Relaxed point defects in KDySe2 (R-3m)

Each is one defect in a periodic cell, named by the atoms that it adds and removes. Nearby atoms may have rearranged, and its site needn't be the most stable one. Unless it was free, the lattice is the bulk crystal's, which may come from another functional.

As in place of one Se atom (AsDy12K12Se23, charge +3), relaxed in r2SCAN:
48
Lattice="-8.3774 2.4183 -7.6081 -2.0943 -8.4642 -7.6081 -10.4717 1.2092 7.6081" pbc="T T T"
Se -12.25 -4.936 -12.677
Dy -10.44 -2.877 -11.293
As -10.518 -5.564 -11.031
Se -6.401 -6.116 -9.833
Se -12.631 -2.301 -9.773
Se -8.308 -2.271 -9.747
K -16.701 -4.883 -7.656
K -8.353 -4.793 -7.558
K -12.634 -4.748 -7.56
K -10.486 -1.207 -7.584
Se -8.3 -7.274 -5.366
Se -10.493 -3.663 -5.38
Se -6.234 -3.714 -5.351
Se -12.657 -0.11 -5.442
Se -8.355 -0.143 -5.419
Se -14.771 -3.638 -5.322
Se -19.18 -3.688 -5.018
Dy -10.618 0.847 -3.966
Dy -6.16 0.927 -3.913
Dy -10.447 -6.051 -3.817
Dy -14.652 -6.046 -3.763
Dy -12.608 -2.528 -3.795
Dy -8.382 -2.521 -3.84
Dy -4.23 -2.349 -3.808
Dy -14.661 1.189 -3.801
Dy -6.313 -6.047 -3.71
Dy -16.718 -2.395 -3.65
Se -12.422 2.346 -2.305
Se -12.562 -4.883 -2.214
Se -8.378 -4.881 -2.208
Se -10.452 -1.287 -2.243
Se -14.628 -1.233 -2.211
Se -6.332 -1.23 -2.223
Se -2.099 -1.212 -2.247
Se -16.686 2.431 -2.235
K -12.512 0.077 -0.091
K -10.508 -3.655 0.009
K -14.633 -3.647 -0.006
K -6.393 -3.648 0.034
K -4.193 -0.063 -0.019
K -16.666 -0.036 0.012
K -18.822 3.523 -0.041
K -8.388 -0.08 0.079
Se -12.554 -2.144 2.111
Se -14.608 1.208 2.172
Se -10.457 1.282 2.216
Se -8.411 -2.482 2.29
Dy -10.391 -1.044 3.799
